Relaxed surfaces of Co3Se4 (C2/m)

Miller indices refer to the conventional cell with roughly a = 11.9 Å, b = 3.6 Å, c = 6.2 Å, beta = 119.0°. A slab's termination, or an adsorbate's site, needn't be the most stable one. Unless it was free, the lattice is the bulk crystal's, which may come from another functional.

A (20-1) slab with O added as an adsorbate (Co12OSe16, net moment 0.1 μB), relaxed in r2SCAN with the first 14 atoms held:
29
Lattice="6.4137 0 0 -1.9835 6.8598 0 0 0 22.6473" pbc="T T F"
Se 0.29 1.937 5.776
Se -0.701 5.367 5.776
Co 2.229 0.642 6.329
Se 3.217 2.786 6.317
Co 1.238 4.072 6.329
Se 2.225 6.216 6.317
Co 5.394 3.42 7.411
Co 4.403 6.85 7.411
Se 2.076 0.598 8.633
Se 1.084 4.028 8.633
Co 3.053 2.739 8.746
Co 2.061 6.169 8.746
Se 5.142 1.493 8.998
Se 4.15 4.923 8.998
Se 3.216 2.795 11.124
Se 2.214 6.227 11.166
Co 5.257 1.565 11.449
Co 4.32 4.975 11.395
Se -0.111 3.686 11.494
Se 0.796 0.259 11.659
Co 2.898 0.9 12.718
Co 2.025 4.25 12.743
Se 4.89 1.762 13.807
Co -0.19 3.621 13.817
Se 4.269 4.85 13.791
Co 0.904 0.069 14.042
Se 1.673 2.336 14.41
Se 0.867 5.706 14.37
O 5.658 0.511 14.714
